Relaxed structures from a DFT study of an O vacancy near the interface of GeO2 on Ge(001)

They can include metastable forms and reference structures, such as a clean host or a free molecule. Learned potentials proposed many of the starting structures, and made any amorphous part.

A periodic cell (Ge124H6O62, charge +2), relaxed in r2SCAN:
192
Lattice="11.3532 0 0 0 11.3532 0 0.4811 -0.3806 28.5721" pbc="T T T"
O 0.962 0.888 0.13
O 5.146 4.415 0.112
O 5.513 0.881 0.619
O 2.995 2.785 0.778
O 8.503 8.163 0.751
H 11.071 5.522 1.011
Ge 2.148 7.496 1.13
Ge 7.1 1.54 1.236
Ge 9.695 9.412 1.212
Ge 10.113 4.415 1.448
Ge 4.018 9.329 1.42
Ge 1.813 1.654 1.505
Ge 4.185 3.905 1.51
Ge 7.378 7.089 1.67
Ge 0.219 8.405 2.524
Ge 8.558 11.254 2.48
Ge 2.967 5.677 2.652
Ge 3.054 11.265 2.708
Ge 0.089 2.836 2.761
Ge 5.847 2.809 2.908
Ge 5.771 8.416 2.88
Ge 8.703 5.593 3.009
Ge 10.014 1.284 4.028
Ge 1.54 4.269 4.143
Ge 1.538 9.857 4.08
Ge 7.23 9.943 4.13
Ge 4.48 1.266 4.215
Ge 4.376 6.943 4.235
Ge 10.227 7.062 4.189
Ge 7.234 4.197 4.334
Ge 2.996 2.775 5.516
Ge 8.71 8.502 5.513
Ge 0.11 11.276 5.51
Ge 8.681 2.692 5.59
Ge 2.946 8.428 5.564
Ge 0.193 5.622 5.658
Ge 5.804 5.601 5.7
Ge 5.863 11.258 5.671
Ge 1.555 1.352 6.93
Ge 4.387 4.143 7.05
Ge 10.099 4.151 6.999
Ge 7.29 7.071 6.977
Ge 4.401 9.819 7.006
Ge 10.09 9.874 7.011
Ge 7.278 1.328 7.068
Ge 1.597 7.026 7.067
Ge 2.977 -0.072 8.369
Ge 0.174 2.745 8.418
Ge 8.672 5.603 8.384
Ge 0.149 8.438 8.438
Ge 5.851 8.431 8.434
Ge 8.692 -0.085 8.477
Ge 5.838 2.745 8.454
Ge 3.003 5.589 8.478
Ge 4.391 1.319 9.834
Ge 7.269 4.198 9.829
Ge 10.081 6.995 9.846
Ge 1.595 9.857 9.825
Ge 10.131 1.334 9.877
Ge 1.574 4.155 9.876
Ge 4.463 6.997 9.877
Ge 7.253 9.844 9.883
Ge 8.71 2.806 11.24
Ge 3.028 8.451 11.25
Ge 0.201 -0.11 11.276
Ge 5.791 -0.094 11.264
Ge 3.012 2.738 11.289
Ge 5.86 5.56 11.301
Ge 11.492 5.574 11.274
Ge 8.676 8.404 11.288
Ge 7.222 1.402 12.575
Ge 1.595 7.011 12.629
Ge 1.621 1.289 12.71
Ge 4.426 4.154 12.735
Ge 7.271 6.973 12.723
Ge 10.134 9.819 12.688
Ge 4.403 9.852 12.749
Ge 10.108 4.168 12.755
Ge 8.643 -0.02 13.912
Ge 5.865 2.724 14.141
Ge 11.563 2.689 14.112
Ge 2.964 5.6 14.086
Ge 5.824 8.384 14.114
Ge 11.59 8.383 14.124
Ge 3.009 -0.078 14.232
Ge 8.698 5.604 14.194
Ge 7.33 9.866 15.328
Ge 10.064 1.253 15.436
Ge 1.629 4.116 15.521
Ge 4.54 1.262 15.648
Ge 7.262 4.153 15.587
Ge 4.33 7.028 15.555
Ge 10.213 6.958 15.608
Ge 1.576 9.828 15.656
Ge 9.183 8.946 16.593
Ge 10.923 10.758 16.763
Ge 8.918 2.867 16.865
Ge 3.353 3.021 16.924
Ge 5.631 5.45 16.88
Ge 6.025 11.114 16.925
Ge 11.356 5.229 16.956
Ge 3.004 8.44 17.116
O 10.06 4.095 17.378
O 4.471 4.269 17.549
H 6.911 0.62 17.827
O 1.972 7.344 18.135
O 6.402 6.396 18.183
O 8.411 8.838 18.206
H 0.579 5.452 18.337
O 10.911 0.069 18.436
O 8.468 2.151 18.444
O 2.604 2.369 18.405
Ge 4.705 9.689 18.421
O 10.64 7.363 19.29
O 3.991 11.034 19.349
Ge 0.988 7.782 19.515
O 6.657 3.854 19.639
Ge 9.2 8.321 19.67
O 5.484 8.686 19.68
O 1.184 9.509 19.674
Ge 6.344 7.161 19.752
Ge 8.169 2.996 19.934
Ge 11.192 10.601 19.942
Ge 2.612 2.879 20.066
O 1.018 3.494 20.416
O 9.52 4.025 20.371
O 3.745 4.178 20.352
O 7.951 7.405 20.46
O 9.803 9.711 20.567
Ge 5.417 4.392 20.775
Ge 3.987 0.157 21.006
O 5.583 6.122 20.956
O 1.603 7.023 20.96
O 0.406 0.419 21.082
O 2.981 1.566 21.166
O 7.927 1.886 21.276
Ge 10.928 3.725 21.353
O 5.573 0.531 21.652
O 3.49 10.145 22.002
Ge 6.479 1.897 22.259
O 5.75 3.488 22.252
O 11.141 5.173 22.302
O 10.554 2.47 22.52
Ge 0.978 6.422 22.46
Ge 11.343 0.929 22.682
O 5.971 8.67 22.916
O 2.435 5.927 23.315
O 11.293 7.601 23.32
Ge 4.451 9.503 23.287
O 10.344 11.014 23.355
O 1.36 1.123 23.738
O 6.825 1.547 23.949
O 8.323 7.259 23.857
O 3.472 2.881 24.027
Ge 6.616 7.612 24.163
O 3.39 8.426 24.18
O 5.342 6.349 24.281
Ge 3.585 6.693 24.386
Ge 9.984 7.29 24.429
O 7.867 10.329 24.351
O 4.91 10.754 24.432
H 4.005 3.444 24.599
Ge 6.5 0.026 24.735
Ge 1.923 2.467 24.694
O 0.808 3.826 24.704
Ge 9.509 10.65 24.814
O 10.23 5.913 25.445
O 10.19 8.965 25.384
O 6.614 8.369 25.774
H 9.732 0.167 26.031
Ge 11.21 4.531 25.98
O 3.182 6.103 25.995
O 1.129 10.566 26.209
O 2.098 1.912 26.349
O 6.543 0.21 26.483
O 1.047 7.749 26.504
H 3.982 8.35 26.53
O 10.179 3.27 26.613
Ge 11.519 9.2 26.71
Ge 5.383 8.04 26.97
Ge 2.124 0.365 27.114
O 3.761 -0.26 27.301
O 0.898 5.091 27.281
Ge 2.012 6.46 27.289
O 8.037 4.665 27.543
Ge 5.439 -0.235 27.737
O 5.633 6.51 27.699
Ge 9.208 3.443 28.094
O 10.649 9.594 28.14
O 5.566 9.342 28.282
O 8.39 1.892 28.399
Ge 6.747 5.383 28.516

A periodic cell (Ge124H6O62, charge +2), relaxed in r2SCAN:
192
Lattice="11.3532 0 0 0 11.3532 0 0.4811 -0.3806 28.5721" pbc="T T T"
H 4.372 9.275 0.026
O 4.866 5.167 0.16
O 5.836 0.423 0.502
O 8.665 8.254 0.742
O 3.191 2.883 0.782
H 11.167 5.388 0.966
Ge 7.225 1.261 1.238
Ge 2.054 7.425 1.278
Ge 9.823 9.491 1.335
Ge 2.023 1.675 1.388
Ge 4.29 4.108 1.463
Ge 10.197 4.343 1.504
Ge 3.886 9.171 1.458
Ge 7.497 7.145 1.56
Ge 0.205 2.745 2.732
Ge 5.951 2.788 2.718
Ge 0.236 8.387 2.678
Ge 3.086 11.19 2.681
Ge 8.611 11.169 2.679
Ge 2.941 5.643 2.78
Ge 5.772 8.356 2.818
Ge 8.757 5.613 2.974
Ge 4.527 1.282 4.099
Ge 10.094 1.262 4.067
Ge 1.556 9.893 4.132
Ge 1.554 4.189 4.186
Ge 7.278 4.163 4.243
Ge 10.227 7.038 4.245
Ge 7.199 9.841 4.17
Ge 4.432 6.918 4.253
Ge 3.046 2.726 5.526
Ge 8.726 2.699 5.58
Ge 2.992 8.434 5.577
Ge 8.693 8.445 5.582
Ge 0.134 11.257 5.587
Ge 5.866 11.268 5.646
Ge 5.839 5.534 5.686
Ge 0.208 5.584 5.691
Ge 1.588 1.335 6.956
Ge 7.301 1.318 7.035
Ge 4.416 4.109 7.049
Ge 10.111 4.14 7.022
Ge 7.284 7.012 7.002
Ge 4.418 9.836 7.007
Ge 10.084 9.851 7.032
Ge 1.625 7.012 7.056
Ge 2.989 -0.086 8.412
Ge 0.194 2.732 8.447
Ge 8.683 5.582 8.43
Ge 5.854 8.419 8.444
Ge 8.691 -0.095 8.499
Ge 5.861 2.718 8.471
Ge 3.025 5.568 8.487
Ge 0.16 8.418 8.458
Ge 4.404 1.306 9.85
Ge 7.269 4.182 9.846
Ge 1.596 9.844 9.837
Ge 10.133 1.327 9.884
Ge 1.587 4.146 9.889
Ge 4.455 7 9.88
Ge 10.087 6.989 9.861
Ge 7.248 9.836 9.89
Ge 0.2 -0.118 11.302
Ge 5.784 -0.108 11.307
Ge 3.02 2.722 11.327
Ge 8.704 2.793 11.274
Ge 5.856 5.563 11.319
Ge 11.506 5.574 11.303
Ge 3.023 8.445 11.287
Ge 8.671 8.402 11.318
Ge 7.205 1.399 12.597
Ge 1.633 1.257 12.737
Ge 4.427 4.16 12.746
Ge 1.593 7.016 12.656
Ge 7.24 6.988 12.74
Ge 10.137 9.81 12.696
Ge 10.107 4.171 12.754
Ge 4.386 9.846 12.785
Ge 8.629 -0.033 13.925
Ge 11.572 2.698 14.118
Ge 2.973 5.609 14.124
Ge 5.845 2.729 14.187
Ge 8.684 5.616 14.195
Ge 5.782 8.376 14.187
Ge 11.586 8.388 14.161
Ge 2.992 -0.112 14.319
Ge 7.301 9.878 15.347
Ge 10.068 1.256 15.391
Ge 1.619 4.137 15.518
Ge 7.249 4.191 15.582
Ge 4.263 7.04 15.649
Ge 10.175 6.984 15.6
Ge 4.511 1.276 15.696
Ge 1.551 9.777 15.755
Ge 9.154 8.969 16.62
Ge 8.932 2.89 16.805
Ge 10.89 10.789 16.776
Ge 11.348 5.277 16.945
Ge 5.637 5.482 16.941
Ge 6.011 -0.221 16.952
Ge 3.307 3.052 16.982
O 10.088 4.103 17.313
Ge 2.928 8.393 17.343
O 4.491 4.261 17.537
H 6.903 0.627 17.856
O 6.338 6.478 18.229
O 8.383 8.848 18.216
O 8.451 2.171 18.343
H 0.574 5.591 18.302
O 10.844 0.172 18.395
O 2.467 2.535 18.446
Ge 4.675 9.734 18.444
O 2.067 7.383 18.591
O 3.921 -0.241 19.262
O 10.642 7.484 19.328
O 6.765 3.949 19.576
Ge 9.186 8.414 19.71
O 5.483 8.765 19.691
O 1.115 9.682 19.667
Ge 8.259 3.042 19.846
Ge 6.338 7.244 19.817
Ge 0.927 7.951 19.824
Ge 11.121 10.772 19.947
Ge 2.607 3.016 20.13
O 9.671 3.997 20.197
O 3.863 4.216 20.273
O 7.946 7.494 20.497
O 9.738 9.855 20.542
O 1.134 3.808 20.597
Ge 5.519 4.414 20.745
Ge 3.963 0.248 20.934
O 11.618 0.676 21.006
O 5.655 6.139 21.002
O 2.919 1.623 21.123
O 8.04 1.896 21.137
O 5.613 0.661 21.334
Ge 10.938 3.867 21.399
O 1.17 7.509 21.493
O 3.448 10.253 21.901
Ge 6.58 1.892 22.102
O 5.873 3.495 22.186
O 10.817 5.349 22.276
O 5.602 8.403 22.534
O 10.611 2.638 22.592
Ge 11.32 1.047 22.689
Ge 11.673 6.739 22.842
Ge 4.38 9.507 23.173
O 10.289 -0.199 23.306
O 3.34 3.091 23.637
O 7.64 6.413 23.628
O 10.336 7.62 23.608
O 1.389 1.079 23.695
O 7.028 1.496 23.722
Ge 6.039 7.147 23.709
O 4.573 6.14 23.922
H 3.87 3.786 24.049
O 1.59 6.336 23.983
O 3.191 8.664 24.136
O 5.033 10.829 24.118
O 7.957 10.3 24.512
Ge 6.595 0.054 24.592
Ge 2.09 2.386 24.619
Ge 3.129 6.97 24.557
Ge 9.084 6.892 24.661
O 0.858 3.606 24.877
Ge 9.548 11.001 24.886
O 6.019 8.192 25.134
O 9.908 5.456 25.325
H 9.514 0.951 25.658
O 10.25 9.675 25.799
O 2.843 1.649 26.027
Ge 11.152 4.411 25.995
O 6.51 0.579 26.26
O 3.096 6.717 26.296
Ge 7.341 7.982 26.271
O 1.587 10.39 26.316
O 10.293 3.078 26.766
Ge 11.558 9.521 26.932
Ge 2.704 0.205 26.986
O 6.798 6.444 26.977
O 0.514 7.81 26.975
O 0.827 5.147 27.225
O 4.214 10.723 27.337
Ge 1.749 6.64 27.431
O 6.966 9.312 27.406
Ge 5.979 10.792 27.461
O 7.844 3.965 27.941
Ge 9.347 3.115 28.243
Ge 6.969 5.423 28.372
O 1.87 0.632 28.47
O 8.799 1.454 28.541
O 10.986 9.983 28.529

A periodic cell (Ge124H6O62, charge +2), relaxed in r2SCAN:
192
Lattice="11.3532 0 0 0 11.3532 0 0.4811 -0.3806 28.5721" pbc="T T T"
H 4.246 9.391 0.05
O 4.976 4.705 0.082
O 5.722 0.525 0.555
O 8.481 8.236 0.701
O 3.101 2.764 0.806
H 11.094 5.423 0.958
Ge 7.154 1.384 1.261
Ge 2.031 7.427 1.275
Ge 9.75 9.388 1.301
Ge 1.864 1.655 1.482
Ge 4.208 3.965 1.52
Ge 10.14 4.362 1.505
Ge 3.813 9.203 1.488
Ge 7.413 7.134 1.686
Ge 8.586 11.189 2.569
Ge 2.916 5.619 2.739
Ge 0.15 8.329 2.673
Ge 2.968 11.177 2.716
Ge 0.121 2.779 2.792
Ge 5.861 2.756 2.832
Ge 5.688 8.384 2.853
Ge 8.709 5.586 3.017
Ge 10.02 1.254 4.073
Ge 7.175 9.879 4.14
Ge 4.432 1.236 4.162
Ge 1.516 4.212 4.212
Ge 1.469 9.85 4.151
Ge 7.212 4.157 4.298
Ge 4.365 6.906 4.264
Ge 10.182 7.01 4.295
Ge 2.985 2.724 5.537
Ge 8.664 2.682 5.59
Ge 2.927 8.412 5.576
Ge 8.646 8.462 5.559
Ge 5.825 11.248 5.648
Ge 11.419 11.246 5.579
Ge 5.782 5.545 5.701
Ge 0.171 5.572 5.72
Ge 1.533 1.323 6.961
Ge 10.064 4.118 7.036
Ge 7.242 7.025 7.001
Ge 4.376 9.811 7.008
Ge 10.033 9.846 7.045
Ge 7.246 1.311 7.053
Ge 4.363 4.107 7.063
Ge 1.579 7.011 7.084
Ge 2.954 -0.094 8.387
Ge 0.148 2.719 8.441
Ge 8.641 5.582 8.406
Ge 5.813 8.413 8.438
Ge 8.645 -0.094 8.489
Ge 5.818 2.72 8.46
Ge 2.983 5.571 8.484
Ge 11.472 8.42 8.45
Ge 4.368 1.302 9.838
Ge 7.235 4.183 9.841
Ge 1.565 9.843 9.834
Ge 10.093 1.32 9.89
Ge 1.547 4.143 9.88
Ge 4.427 6.989 9.887
Ge 10.052 6.98 9.853
Ge 7.213 9.832 9.886
Ge 5.759 -0.106 11.273
Ge 11.528 -0.116 11.278
Ge 2.994 2.734 11.283
Ge 8.676 2.801 11.252
Ge 5.828 5.556 11.304
Ge 11.466 5.565 11.274
Ge 2.996 8.444 11.26
Ge 8.645 8.401 11.283
Ge 7.176 1.405 12.581
Ge 1.563 7.004 12.629
Ge 1.605 1.29 12.7
Ge 4.393 4.154 12.736
Ge 7.235 6.978 12.716
Ge 10.103 9.817 12.675
Ge 10.08 4.17 12.753
Ge 4.37 9.851 12.756
Ge 8.619 -0.012 13.888
Ge 11.557 2.702 14.092
Ge 2.938 5.602 14.087
Ge 5.791 8.386 14.119
Ge 11.556 8.383 14.107
Ge 2.986 -0.066 14.235
Ge 5.815 2.726 14.157
Ge 8.665 5.616 14.178
Ge 7.299 9.889 15.305
Ge 10.064 1.255 15.388
Ge 1.6 4.132 15.525
Ge 7.229 4.169 15.567
Ge 4.297 7.026 15.564
Ge 10.17 6.98 15.588
Ge 1.55 9.825 15.626
Ge 4.484 1.282 15.69
Ge 9.152 8.976 16.561
Ge 10.913 10.765 16.726
Ge 8.93 2.893 16.776
Ge 6.019 -0.207 16.916
Ge 11.326 5.272 16.931
Ge 5.605 5.453 16.886
Ge 3.287 3.052 16.985
Ge 2.988 8.477 17.108
O 10.037 4.129 17.356
O 4.456 4.271 17.578
H 6.908 0.643 17.822
O 6.371 6.409 18.194
O 1.96 7.47 18.23
O 8.361 8.887 18.172
H 0.538 5.547 18.31
O 10.997 0.089 18.391
O 8.519 2.148 18.353
Ge 4.697 9.719 18.389
O 2.45 2.531 18.489
O 10.627 7.502 19.319
O 3.937 11.029 19.333
O 6.763 3.917 19.573
Ge 0.965 7.911 19.583
Ge 9.168 8.453 19.645
Ge 6.356 7.218 19.735
O 5.452 8.71 19.667
Ge 8.258 3.017 19.822
O 1.153 9.604 19.956
Ge 11.149 10.728 19.96
Ge 2.648 2.924 20.17
O 9.645 4.011 20.301
O 3.852 4.173 20.366
O 7.957 7.494 20.439
O 9.712 9.873 20.518
Ge 5.527 4.416 20.735
O 1.188 3.698 20.807
Ge 4.039 0.147 20.99
O 11.556 0.675 21.031
O 5.697 6.143 20.991
O 1.532 7.006 20.989
O 8.055 1.887 21.141
O 2.977 1.521 21.164
Ge 10.927 3.686 21.418
O 5.66 0.602 21.475
O 3.679 10.109 22.012
Ge 6.61 1.91 22.12
O 5.917 3.516 22.186
O 10.95 5.254 22.39
Ge 0.914 6.596 22.532
Ge 11.292 0.968 22.732
O 10.531 2.558 22.674
O 6.079 8.456 22.72
O 8.126 6.238 23.098
O 10.944 7.5 23.321
Ge 4.703 9.453 23.253
O 10.292 -0.274 23.387
O 2.239 6.117 23.534
Ge 9.799 6.167 23.617
Ge 6.619 7.044 23.613
O 1.406 1.078 23.664
O 3.473 3.002 23.709
O 7.029 1.635 23.779
O 5.196 6.09 24.063
H 4.181 3.335 24.274
O 3.693 8.47 24.305
O 5.193 10.746 24.31
Ge 3.579 6.738 24.507
Ge 2.104 2.384 24.587
O 0.912 3.663 24.734
Ge 6.637 0.258 24.752
O 7.973 10.513 24.778
Ge 9.663 10.92 25.025
O 10.038 5.397 25.139
O 7.317 7.718 25.124
O 10.231 9.415 25.729
H 9.906 0.8 25.873
Ge 11.237 4.349 25.953
O 2.654 1.804 26.137
O 3.306 6.305 26.172
O 1.341 10.611 26.246
O 6.255 0.92 26.331
O 1.034 7.829 26.515
Ge 6.618 8.027 26.633
O 10.309 3.084 26.724
Ge 11.606 9.349 26.801
Ge 2.381 0.374 27.085
O 6.427 9.617 27.115
O 0.835 5.174 27.161
Ge 1.946 6.559 27.335
Ge 5.628 -0.162 27.532
O 6.127 6.687 27.515
O 3.916 10.942 27.461
O 8.077 4.458 27.607
Ge 9.29 3.277 28.172
O 8.476 1.721 28.43
O 11.081 9.617 28.438
Ge 6.875 5.347 28.54
O 1.546 0.748 28.56

A periodic cell (Ge124H6O62), relaxed in r2SCAN:
192
Lattice="11.3532 0 0 0 11.3532 0 0.4811 -0.3806 28.5721" pbc="T T T"
O 4.905 4.857 0.075
O 5.926 0.168 0.421
O 3.07 2.837 0.835
O 8.758 8.053 0.889
H 11.065 5.386 0.967
Ge 7.151 1.24 1.151
Ge 2.06 7.423 1.284
Ge 3.86 9.184 1.441
Ge 9.827 9.392 1.371
Ge 1.853 1.688 1.464
Ge 4.242 4.016 1.48
Ge 10.105 4.328 1.507
Ge 7.415 7.054 1.578
Ge 8.597 11.17 2.581
Ge 5.88 2.696 2.714
Ge 0.219 8.335 2.706
Ge 2.977 11.164 2.65
Ge 0.116 2.779 2.8
Ge 2.942 5.618 2.751
Ge 5.74 8.354 2.797
Ge 8.664 5.556 2.998
Ge 4.438 1.229 4.1
Ge 10.034 1.234 4.075
Ge 7.18 9.85 4.126
Ge 1.522 4.213 4.204
Ge 4.406 6.912 4.244
Ge 10.171 6.986 4.249
Ge 1.527 9.846 4.156
Ge 7.214 4.078 4.252
Ge 2.995 2.71 5.506
Ge 8.657 8.439 5.539
Ge 8.668 2.65 5.586
Ge 2.969 8.403 5.576
Ge 5.825 11.24 5.61
Ge 11.444 11.225 5.571
Ge 5.797 5.498 5.658
Ge 0.163 5.571 5.698
Ge 1.549 1.311 6.947
Ge 7.246 1.283 7.042
Ge 4.371 4.089 7.042
Ge 10.069 4.104 7.019
Ge 7.252 6.99 6.971
Ge 4.398 9.808 7.004
Ge 10.043 9.823 7.028
Ge 1.587 7 7.062
Ge 2.966 -0.106 8.381
Ge 0.158 2.707 8.425
Ge 5.822 2.702 8.447
Ge 8.649 5.565 8.395
Ge 5.832 8.39 8.418
Ge 11.482 8.404 8.441
Ge 2.988 5.553 8.466
Ge 8.652 11.234 8.476
Ge 4.375 1.29 9.838
Ge 7.24 4.166 9.83
Ge 10.057 6.965 9.846
Ge 1.572 9.83 9.824
Ge 10.098 1.304 9.873
Ge 1.555 4.127 9.872
Ge 4.432 6.976 9.868
Ge 7.224 9.806 9.879
Ge 8.68 2.782 11.243
Ge 5.767 -0.126 11.267
Ge 11.534 -0.128 11.269
Ge 2.997 2.718 11.287
Ge 5.832 5.543 11.291
Ge 11.471 5.548 11.268
Ge 3.003 8.43 11.251
Ge 8.655 8.384 11.288
Ge 7.182 1.387 12.58
Ge 1.566 6.992 12.62
Ge 1.604 1.271 12.707
Ge 4.402 4.146 12.732
Ge 10.083 4.151 12.748
Ge 7.234 6.96 12.717
Ge 10.114 9.81 12.675
Ge 4.373 9.836 12.755
Ge 8.628 -0.023 13.896
Ge 11.55 2.682 14.101
Ge 2.939 5.591 14.079
Ge 5.786 8.369 14.123
Ge 11.568 8.375 14.106
Ge 2.988 -0.085 14.247
Ge 5.821 2.715 14.154
Ge 8.666 5.593 14.175
Ge 7.304 9.87 15.301
Ge 10.058 1.246 15.418
Ge 1.608 4.115 15.517
Ge 7.238 4.147 15.577
Ge 4.28 7.013 15.571
Ge 10.175 6.966 15.572
Ge 4.485 1.281 15.691
Ge 1.558 9.8 15.653
Ge 9.157 8.953 16.559
Ge 10.91 10.741 16.736
Ge 8.934 2.89 16.828
Ge 6.035 -0.202 16.898
Ge 11.341 5.272 16.915
Ge 5.604 5.442 16.87
Ge 3.281 3.046 17.005
Ge 2.999 8.466 17.16
O 10.056 4.135 17.358
O 4.457 4.267 17.579
H 6.939 0.654 17.786
O 6.381 6.457 18.116
O 8.389 8.863 18.172
H 0.573 5.586 18.275
O 2.009 7.498 18.343
O 10.949 0.049 18.402
O 8.525 2.188 18.419
Ge 4.727 9.74 18.387
O 2.407 2.543 18.483
O 10.665 7.505 19.328
O 3.964 11.053 19.301
O 6.782 3.982 19.603
O 5.54 8.752 19.629
Ge 6.35 7.206 19.696
Ge 0.986 7.936 19.686
Ge 9.174 8.403 19.654
Ge 8.267 3.075 19.891
O 1.128 9.644 20.015
Ge 11.092 10.728 19.996
Ge 2.602 2.881 20.189
O 9.663 4.07 20.326
O 3.859 4.068 20.358
O 7.962 7.408 20.397
O 9.672 9.833 20.538
Ge 5.505 4.437 20.747
O 1.169 3.708 20.805
O 5.54 6.177 20.866
Ge 4.043 0.154 20.979
O 11.414 0.718 21.031
O 2.842 1.423 21.12
O 1.52 7.06 21.107
O 8.057 1.973 21.224
O 5.627 0.809 21.319
Ge 10.928 3.776 21.482
O 3.77 10.063 21.922
Ge 6.583 1.985 22.178
O 5.921 3.612 22.23
O 10.969 5.312 22.461
Ge 11.199 1.005 22.745
O 10.519 2.628 22.713
Ge 0.932 6.628 22.673
O 6.12 8.486 22.868
O 8.122 6.246 23.121
Ge 4.719 9.473 23.279
O 10.156 -0.204 23.386
O 10.958 7.537 23.442
O 3.412 2.892 23.593
O 2.285 6.15 23.632
O 1.315 1.045 23.68
Ge 9.751 6.249 23.736
O 6.998 1.677 23.823
Ge 6.726 7.168 23.912
H 4.038 3.46 24.057
O 5.126 10.954 24.092
O 5.227 6.21 24.17
O 3.578 8.564 24.253
Ge 2.077 2.344 24.569
Ge 3.63 6.852 24.606
Ge 6.553 0.3 24.802
O 0.938 3.662 24.769
O 7.917 10.586 24.872
Ge 9.607 10.991 25.062
O 10.073 5.401 25.203
O 7.675 7.758 25.211
O 10.264 9.513 25.731
H 9.901 0.882 25.876
Ge 11.261 4.345 25.995
O 2.678 1.762 26.092
O 3.274 6.401 26.247
O 1.42 10.565 26.324
O 6.107 0.892 26.377
O 0.892 7.802 26.619
O 5.829 9.422 26.653
O 10.34 3.071 26.759
Ge 11.585 9.388 26.854
Ge 7.322 8.256 26.973
Ge 2.38 0.41 27.144
O 0.88 5.14 27.21
O 6.277 6.687 27.2
Ge 1.912 6.583 27.38
Ge 5.579 10.944 27.444
O 8.015 4.337 27.611
O 3.867 -0.217 27.8
Ge 9.259 3.229 28.171
Ge 6.821 5.47 28.301
O 8.539 1.619 28.391
O 1.463 0.902 28.546
O 11.075 9.695 28.493
H 4.79 8.911 28.565
